Relaxed structures from a DFT study of RuCpEt(CO)2 adsorbed on 4H-SiC(0001), with one OH on each top Si atom

They can include metastable forms and reference structures, such as a clean host or a free molecule. Learned potentials proposed many of the starting structures, and made any amorphous part.

A slab (C57H34O14RuSi48), relaxed in r2SCAN+rVV10 with the first 36 atoms held:
154
Lattice="10.6518 0 0 -5.3259 9.2248 0 0 0 32" pbc="T T F"
H 0 0 5
H 5.326 0 5
H 2.663 1.538 5
H 7.989 1.538 5
H 0 3.075 5
H 5.326 3.075 5
H -2.663 4.613 5
H 2.663 4.613 5
H 0 6.15 5
H 5.326 6.15 5
H -2.663 7.688 5
H 2.663 7.688 5
C 0 0 6.098
C 5.326 0 6.098
C 2.663 1.537 6.098
C 7.989 1.537 6.098
C 0 3.075 6.098
C 5.326 3.075 6.098
C -2.663 4.612 6.098
C 2.663 4.612 6.098
C 0 6.15 6.098
C 5.326 6.15 6.098
C -2.663 7.687 6.098
C 2.663 7.687 6.098
Si 3.551 0 6.729
Si 8.877 0 6.729
Si 0.888 1.537 6.729
Si 6.213 1.537 6.729
Si -1.775 3.075 6.729
Si 3.551 3.075 6.729
Si 0.888 4.612 6.729
Si 6.213 4.612 6.729
Si -1.775 6.15 6.729
Si 3.551 6.15 6.729
Si -4.438 7.687 6.729
Si 0.888 7.687 6.729
C 3.551 0.001 8.617
C 8.877 0.001 8.617
C 0.888 1.536 8.617
C 6.214 1.536 8.617
C -1.775 3.076 8.617
C 3.551 3.076 8.616
C 0.888 4.611 8.617
C 6.214 4.611 8.617
C -1.775 6.151 8.617
C 3.551 6.151 8.617
C -4.438 7.686 8.617
C 0.888 7.686 8.617
Si 2.664 1.539 9.245
Si 7.989 1.539 9.247
Si 0 3.073 9.247
Si 5.327 3.073 9.246
Si -2.662 4.614 9.247
Si 2.664 4.614 9.245
Si 0 6.148 9.246
Si 5.327 6.148 9.246
Si -2.663 7.689 9.246
Si 2.664 7.689 9.246
Si -5.326 9.224 9.246
Si 0.001 9.223 9.246
C 2.664 1.542 11.128
C 7.99 1.542 11.131
C 0.001 3.07 11.13
C 5.327 3.07 11.129
C -2.662 4.616 11.131
C 2.664 4.617 11.127
C 0.001 6.145 11.13
C 5.327 6.146 11.129
C -2.662 7.691 11.13
C 2.664 7.692 11.128
C 0.001 9.219 11.129
C 5.326 9.221 11.129
Si 1.776 0.007 11.762
Si 7.102 0.005 11.764
Si 4.439 1.53 11.762
Si 9.765 1.532 11.767
Si 1.777 3.081 11.763
Si 7.102 3.08 11.765
Si -0.886 4.606 11.767
Si 4.439 4.606 11.762
Si -3.55 6.156 11.765
Si 1.777 6.156 11.763
Si -0.887 7.68 11.764
Si 4.439 7.682 11.764
C 1.781 0.018 13.653
C 7.106 0.015 13.655
C 4.444 1.519 13.653
C 9.77 1.523 13.66
C 1.783 3.092 13.653
C 7.106 3.091 13.658
C -0.881 4.595 13.661
C 4.446 4.596 13.653
C -3.544 6.166 13.659
C 1.784 6.166 13.652
C -0.882 7.669 13.657
C 4.445 7.673 13.655
Si 2.676 1.558 14.262
Si 8.001 1.555 14.268
Si 0.016 3.056 14.273
Si 5.337 3.054 14.261
Si -2.65 4.63 14.266
Si 2.678 4.632 14.263
Si 0.017 6.13 14.266
Si 5.338 6.132 14.261
Si -2.651 7.709 14.26
Si 2.676 7.706 14.265
Si -5.312 9.208 14.266
Si 0.013 9.204 14.265
O 2.781 1.634 15.912
O 8.105 1.614 15.912
O 0.168 2.999 15.913
O 5.411 2.964 15.915
O -2.547 4.696 15.913
O 2.791 4.712 15.911
O 0.154 6.072 15.91
O 5.425 6.053 15.912
O -2.561 7.801 15.91
O 2.786 7.78 15.913
O -5.196 9.134 15.914
O 0.108 9.133 15.915
H 1.989 2.023 16.319
H 7.31 1.959 16.343
H 4.61 2.56 16.288
H 1.987 5.063 16.326
H 7.316 5.067 16.338
H 4.598 5.73 16.307
H 1.982 8.123 16.332
H -3.341 8.227 16.3
H -0.689 8.757 16.322
H 4.637 8.835 16.34
H -0.607 2.7 16.413
H -0.631 5.75 16.378
H -1.963 6.323 17.784
H 5.702 4.23 17.851
H 6.105 6.833 18.342
O -1.248 2.72 18.562
C 5.81 4.685 18.825
H -0.541 5.956 18.76
C -1.569 6.323 18.8
H -0.953 8.399 18.77
C -1.84 3.573 19.067
C 6.007 6.062 19.092
C -1.593 7.732 19.365
H -2.597 8.163 19.358
Ru -2.808 4.921 19.872
C 5.749 3.998 20.082
H 5.599 2.939 20.217
H -1.227 7.771 20.393
C 6.092 6.24 20.5
H 6.223 7.176 21.019
C 5.922 4.954 21.108
C -1.561 5.024 21.23
O -0.788 5.093 22.082
H 5.929 4.753 22.168

A slab (C57H34O14RuSi48), relaxed in r2SCAN+rVV10 with the first 36 atoms held:
154
Lattice="10.6518 0 0 -5.3259 9.2248 0 0 0 32" pbc="T T F"
H 0 0 5
H 5.326 0 5
H 2.663 1.538 5
H 7.989 1.538 5
H 0 3.075 5
H 5.326 3.075 5
H -2.663 4.613 5
H 2.663 4.613 5
H 0 6.15 5
H 5.326 6.15 5
H -2.663 7.688 5
H 2.663 7.688 5
C 0 0 6.098
C 5.326 0 6.098
C 2.663 1.537 6.098
C 7.989 1.537 6.098
C 0 3.075 6.098
C 5.326 3.075 6.098
C -2.663 4.612 6.098
C 2.663 4.612 6.098
C 0 6.15 6.098
C 5.326 6.15 6.098
C -2.663 7.687 6.098
C 2.663 7.687 6.098
Si 3.551 0 6.729
Si 8.877 0 6.729
Si 0.888 1.537 6.729
Si 6.213 1.537 6.729
Si -1.775 3.075 6.729
Si 3.551 3.075 6.729
Si 0.888 4.612 6.729
Si 6.213 4.612 6.729
Si -1.775 6.15 6.729
Si 3.551 6.15 6.729
Si -4.438 7.687 6.729
Si 0.888 7.687 6.729
C 0.887 1.538 8.617
C 6.214 1.538 8.617
C -1.776 3.074 8.617
C 3.551 3.073 8.616
C 0.888 4.613 8.617
C 6.213 4.613 8.617
C -1.775 6.149 8.617
C 3.551 6.149 8.617
C -4.438 7.688 8.617
C 0.888 7.688 8.617
C -1.775 9.223 8.617
C 3.551 9.224 8.617
Si 0 0.001 9.247
Si 5.326 0.001 9.246
Si 2.663 1.535 9.246
Si 7.989 1.535 9.247
Si 0 3.076 9.246
Si 5.326 3.076 9.246
Si -2.663 4.611 9.246
Si 2.663 4.61 9.245
Si 0 6.151 9.246
Si 5.326 6.152 9.247
Si -2.663 7.685 9.247
Si 2.663 7.686 9.246
C 0 0.004 11.13
C 5.326 0.003 11.129
C 2.663 1.532 11.128
C 7.989 1.532 11.13
C 0 3.078 11.13
C 5.326 3.079 11.129
C 2.663 4.607 11.128
C 7.989 4.608 11.13
C 0.001 6.154 11.129
C 5.326 6.155 11.13
C -2.663 7.681 11.131
C 2.664 7.683 11.13
Si -0.888 1.543 11.766
Si 4.437 1.542 11.762
Si 1.775 3.068 11.764
Si 7.101 3.069 11.763
Si -0.887 4.619 11.764
Si 4.438 4.619 11.761
Si 1.776 6.143 11.763
Si 7.101 6.143 11.767
Si -0.888 7.692 11.766
Si 4.439 7.694 11.767
Si -3.55 9.218 11.764
Si 1.775 9.217 11.765
C -0.884 1.554 13.66
C 4.443 1.551 13.651
C 1.78 3.057 13.656
C 7.105 3.058 13.655
C -0.882 4.629 13.654
C 4.442 4.63 13.651
C 1.783 6.133 13.653
C 7.105 6.131 13.663
C -0.883 7.701 13.659
C 4.444 7.705 13.66
C -3.545 9.207 13.654
C 1.779 9.206 13.657
Si 0.013 0.021 14.271
Si 5.336 0.017 14.265
Si 2.675 1.516 14.264
Si 7.997 1.517 14.264
Si 0.012 3.094 14.266
Si 5.334 3.092 14.254
Si -2.65 4.59 14.264
Si 2.675 4.592 14.262
Si 0.015 6.167 14.266
Si 5.335 6.167 14.269
Si -2.651 7.667 14.269
Si 2.675 7.667 14.265
O 0.148 0.088 15.915
O 5.432 0.096 15.916
O 2.78 1.437 15.914
O 8.078 1.45 15.912
O 0.116 3.166 15.915
O 5.403 3.175 15.903
O -2.522 4.51 15.912
O 2.787 4.511 15.912
O 0.166 6.225 15.907
O 5.412 6.246 15.922
O -2.545 7.598 15.915
O 2.773 7.591 15.915
H 4.6 0.397 16.316
H 7.307 1.015 16.309
H 1.978 1.073 16.321
H -0.686 3.528 16.324
H 4.579 3.529 16.279
H 1.982 4.163 16.327
H 4.615 6.653 16.301
H 1.979 7.202 16.318
H -3.352 7.267 16.338
H 10.051 0.483 16.386
H 7.383 4.085 16.358
H -0.628 6.481 16.4
H 5.772 2.074 18.037
H 5.689 4.749 18.034
O 9.769 1.404 18.497
O -1.102 5.763 18.575
C 9.06 2.215 18.911
C 5.875 2.704 18.906
C 5.827 4.118 18.901
C -1.715 4.867 18.965
Ru 7.911 3.478 19.619
C 6.08 2.269 20.256
C 6.004 4.569 20.251
H 6.143 1.245 20.59
H 6.002 5.596 20.582
C 6.142 3.425 21.076
H -0.449 3.748 21.079
C -1.468 3.48 21.36
H 9.606 1.352 21.507
H -1.848 4.289 21.989
C 9.186 2.16 22.11
H 6.308 3.433 22.142
H 8.184 1.849 22.411
H -0.862 2.231 23.023

A slab (C57H34O14RuSi48), relaxed in r2SCAN+rVV10 with the first 36 atoms held:
154
Lattice="10.6518 0 0 -5.3259 9.2248 0 0 0 32" pbc="T T F"
H 0 0 5
H 5.326 0 5
H 2.663 1.538 5
H 7.989 1.538 5
H 0 3.075 5
H 5.326 3.075 5
H -2.663 4.613 5
H 2.663 4.613 5
H 0 6.15 5
H 5.326 6.15 5
H -2.663 7.688 5
H 2.663 7.688 5
C 0 0 6.098
C 5.326 0 6.098
C 2.663 1.537 6.098
C 7.989 1.537 6.098
C 0 3.075 6.098
C 5.326 3.075 6.098
C -2.663 4.612 6.098
C 2.663 4.612 6.098
C 0 6.15 6.098
C 5.326 6.15 6.098
C -2.663 7.687 6.098
C 2.663 7.687 6.098
Si 3.551 0 6.729
Si 8.877 0 6.729
Si 0.888 1.537 6.729
Si 6.213 1.537 6.729
Si -1.775 3.075 6.729
Si 3.551 3.075 6.729
Si 0.888 4.612 6.729
Si 6.213 4.612 6.729
Si -1.775 6.15 6.729
Si 3.551 6.15 6.729
Si -4.438 7.687 6.729
Si 0.888 7.687 6.729
C 3.551 0.001 8.617
C 8.877 0.001 8.617
C 0.888 1.536 8.617
C 6.214 1.536 8.617
C -1.775 3.076 8.617
C 3.551 3.076 8.617
C 0.888 4.611 8.617
C 6.214 4.611 8.617
C -1.775 6.151 8.617
C 3.551 6.15 8.617
C -4.438 7.686 8.617
C 0.888 7.686 8.617
Si 2.663 1.539 9.247
Si 7.989 1.539 9.245
Si 0 3.073 9.246
Si 5.326 3.072 9.246
Si -2.663 4.614 9.246
Si 2.663 4.614 9.246
Si 0 6.149 9.247
Si 5.327 6.147 9.245
Si -2.662 7.689 9.247
Si 2.663 7.688 9.245
Si -5.325 9.223 9.246
Si 0 9.222 9.247
C 2.664 1.541 11.13
C 7.989 1.542 11.128
C 0.001 3.071 11.129
C 5.327 3.069 11.129
C -2.663 4.616 11.129
C 2.663 4.616 11.129
C 0 6.146 11.13
C 5.327 6.144 11.128
C -2.662 7.691 11.131
C 2.663 7.691 11.128
C 0.001 9.219 11.13
C 5.327 9.22 11.129
Si 1.776 0.006 11.765
Si 7.103 0.006 11.763
Si 4.44 1.53 11.765
Si 9.764 1.531 11.762
Si 1.776 3.08 11.765
Si 7.102 3.08 11.764
Si -0.888 4.607 11.764
Si 4.438 4.604 11.762
Si -3.55 6.156 11.764
Si 1.776 6.156 11.765
Si -0.888 7.681 11.769
Si 4.438 7.679 11.761
C 1.78 0.017 13.658
C 7.109 0.015 13.651
C 4.445 1.519 13.657
C 9.77 1.522 13.653
C 1.781 3.091 13.657
C 7.107 3.091 13.657
C -0.882 4.598 13.654
C 4.443 4.593 13.652
C -3.545 6.166 13.657
C 1.781 6.166 13.658
C -0.883 7.672 13.664
C 4.444 7.668 13.651
Si 2.677 1.557 14.267
Si 8.002 1.555 14.265
Si 0.01 3.058 14.261
Si 5.338 3.054 14.265
Si -2.65 4.631 14.264
Si 2.675 4.63 14.264
Si 0.013 6.131 14.269
Si 5.337 6.127 14.258
Si -2.654 7.707 14.273
Si 2.677 7.707 14.263
Si 0.017 9.206 14.27
Si 5.336 9.205 14.256
O 2.803 1.619 15.913
O 8.11 1.631 15.915
O 0.108 2.997 15.906
O 5.439 2.985 15.915
O -2.546 4.707 15.914
O 2.786 4.703 15.914
O 5.413 6.032 15.91
O 0.127 6.057 15.916
O -2.575 7.775 15.92
O 2.786 7.789 15.913
O -5.239 9.114 15.907
O 0.183 9.153 15.909
H 7.299 1.968 16.326
H 4.646 2.605 16.325
H -0.695 2.656 16.328
H 1.988 5.061 16.333
H 7.299 5.056 16.323
H 4.616 5.625 16.289
H -0.678 5.725 16.341
H -3.338 8.218 16.323
H 1.981 8.155 16.317
H 4.598 8.739 16.281
H 2.027 1.981 16.37
H -0.594 8.899 16.429
H 0.719 1.334 17.784
H 5.8 7.141 17.859
O -1.181 9.023 18.543
H 1.966 2.292 18.59
H 4.066 9.037 18.636
C 1.048 1.722 18.749
H -0.21 3.48 18.707
C 5.627 7.465 18.874
C -2.216 9.089 19.051
C 4.691 8.445 19.289
C -0.014 2.62 19.36
H -0.964 2.1 19.505
Ru -3.86 9.165 19.883
H 7.014 6.173 20.073
C 6.257 6.941 20.051
H 0.292 3.014 20.331
C 4.748 8.556 20.702
C 2.175 1.043 21.184
C 5.718 7.611 21.172
H 4.146 9.207 21.316
O 2.612 1.726 22.004
H 5.988 7.443 22.203

A slab (C57H34O14RuSi48), relaxed in r2SCAN+rVV10 with the first 36 atoms held:
154
Lattice="10.6518 0 0 -5.3259 9.2248 0 0 0 32" pbc="T T F"
H 0 0 5
H 5.326 0 5
H 2.663 1.538 5
H 7.989 1.538 5
H 0 3.075 5
H 5.326 3.075 5
H -2.663 4.613 5
H 2.663 4.613 5
H 0 6.15 5
H 5.326 6.15 5
H -2.663 7.688 5
H 2.663 7.688 5
C 0 0 6.098
C 5.326 0 6.098
C 2.663 1.537 6.098
C 7.989 1.537 6.098
C 0 3.075 6.098
C 5.326 3.075 6.098
C -2.663 4.612 6.098
C 2.663 4.612 6.098
C 0 6.15 6.098
C 5.326 6.15 6.098
C -2.663 7.687 6.098
C 2.663 7.687 6.098
Si 3.551 0 6.729
Si 8.877 0 6.729
Si 0.888 1.537 6.729
Si 6.213 1.537 6.729
Si -1.775 3.075 6.729
Si 3.551 3.075 6.729
Si 0.888 4.612 6.729
Si 6.213 4.612 6.729
Si -1.775 6.15 6.729
Si 3.551 6.15 6.729
Si -4.438 7.687 6.729
Si 0.888 7.687 6.729
C 3.551 0.001 8.617
C 8.877 0.001 8.617
C 0.888 1.536 8.617
C 6.214 1.536 8.617
C -1.775 3.076 8.617
C 3.551 3.076 8.617
C 0.888 4.611 8.617
C 6.214 4.611 8.617
C -1.775 6.151 8.617
C 3.551 6.151 8.617
C -4.438 7.686 8.617
C 0.888 7.686 8.617
Si 2.664 1.539 9.246
Si 7.99 1.539 9.245
Si 0 3.073 9.246
Si 5.326 3.073 9.246
Si -2.663 4.614 9.246
Si 2.663 4.614 9.246
Si 0.001 6.148 9.246
Si 5.327 6.148 9.247
Si -2.663 7.688 9.247
Si 2.664 7.688 9.246
Si -5.326 9.223 9.246
Si 0 9.223 9.246
C 2.664 1.542 11.129
C 7.99 1.542 11.128
C 0.001 3.07 11.129
C 5.327 3.07 11.129
C -2.662 4.617 11.129
C 2.664 4.617 11.129
C 0.001 6.145 11.129
C 5.327 6.146 11.13
C -2.662 7.691 11.131
C 2.664 7.691 11.129
C 0 9.22 11.129
C 5.326 9.22 11.129
Si 1.776 0.007 11.763
Si 7.102 0.005 11.762
Si 4.439 1.531 11.764
Si 9.765 1.532 11.764
Si 1.776 3.081 11.764
Si 7.103 3.081 11.762
Si -0.886 4.606 11.764
Si 4.439 4.606 11.763
Si -3.55 6.156 11.767
Si 1.776 6.156 11.765
Si -0.886 7.681 11.764
Si 4.439 7.681 11.764
C 1.781 0.019 13.652
C 7.107 0.015 13.651
C 4.444 1.521 13.657
C 9.77 1.522 13.657
C 1.781 3.092 13.655
C 7.109 3.091 13.652
C -0.881 4.596 13.654
C 4.445 4.595 13.653
C -3.545 6.166 13.664
C 1.782 6.167 13.658
C -0.88 7.67 13.657
C 4.445 7.671 13.656
Si 2.675 1.559 14.267
Si 8 1.555 14.262
Si 0.012 3.056 14.269
Si 5.342 3.056 14.262
Si -2.649 4.629 14.264
Si 2.677 4.63 14.262
Si 0.012 6.129 14.266
Si 5.335 6.13 14.268
Si -2.65 7.71 14.261
Si 2.676 7.708 14.266
Si -5.312 9.207 14.262
Si 0.015 9.207 14.263
O 2.773 1.626 15.914
O 8.099 1.611 15.907
O 0.139 2.999 15.914
O 5.485 2.999 15.905
O -2.508 4.691 15.911
O 2.795 4.703 15.911
O 0.092 6.038 15.919
O 5.406 6.05 15.918
O -2.561 7.815 15.91
O 2.77 7.787 15.915
O -5.203 9.133 15.913
O 0.127 9.131 15.912
H 1.984 2.011 16.328
H 7.301 1.969 16.326
H 1.995 5.046 16.337
H -0.67 5.559 16.285
H 4.608 5.648 16.299
H 1.977 8.179 16.314
H -3.328 8.272 16.291
H -0.688 8.814 16.33
H 4.63 8.822 16.329
H -0.645 2.677 16.384
H 4.69 2.721 16.384
H 7.341 4.95 16.389
H -1.829 6.775 17.992
H 6.176 7.112 17.963
O -1.541 2.826 18.524
O 4.777 3.331 18.718
C -3.869 6.959 18.843
C 8.358 3.592 18.944
C -2.469 6.766 18.86
C 5.722 3.905 19.049
Ru 7.197 4.851 19.637
C -2.062 6.566 20.22
C 6.31 6.88 20.196
H 5.288 7.001 20.519
H -1.053 6.409 20.565
C -3.221 6.655 21.033
H 7.218 2.588 21.167
C 7.104 3.642 21.422
H 4.95 3.51 21.685
H 7.987 3.928 21.999
H -3.248 6.529 22.104
C 5.835 3.843 22.232
H 5.672 4.889 22.5
H 5.873 3.271 23.166
